Computed properties of Ge5S6 (R-3m)

This crystal was built from Ge5Te6 (R-3m; itself a constructed crystal) by replacing Te by S.

The geometry is from rev-vdW-DF2 (VASP, 500 eV cutoff) under symmetry constraints. Values from r2SCAN+rVV10 (VASP) follow a separate relaxation.

Computing times, on virtual CPUs of a shared AMD EPYC server
Method | k-points | One run
rev-vdW-DF2 (VASP) | 10×10×10 | 3.1 min on 12 CPUs
r2SCAN+rVV10 (VASP) | 10×10×10 | 4.7 min on 16 CPUs
One run is the wall time to compute the 11-atom cell from scratch, at fixed geometry with those k-points, plus any analysis of its bands, orbitals and charges, which differs between methods.

The formation energy's elemental references include the S8 molecule. The density of states is a broadened average over interpolated bands, and can be 20% or more from the value at the Fermi level itself.

data_Ge5S6
_symmetry_space_group_name_H-M 'R-3m'
_symmetry_Int_Tables_number 166
_cell_length_a 3.689
_cell_length_b 3.689
_cell_length_c 55.394
_cell_angle_alpha 90
_cell_angle_beta 90
_cell_angle_gamma 120
loop_
_atom_site_label
_atom_site_fract_x
_atom_site_fract_y
_atom_site_fract_z
Ge1 0 0 0
Ge2 0 0 0.2751
Ge3 0 0 0.4526
S1 0 0 0.0829
S2 0 0 0.1914
S3 0 0 0.3604

Property | Method and value
Formation energy (eV/atom) | rev-vdW-DF2 gives −0.349
Volume per atom (Å³) | rev-vdW-DF2 gives 19.78, r2SCAN+rVV10 gives 20.34
Density of states within 0.4 eV of E_F (states/eV per atom) | rev-vdW-DF2 gives 0.39, r2SCAN+rVV10 gives 0.25

It has no band gap in rev-vdW-DF2, and the states at the Fermi level are mainly S p and Ge s.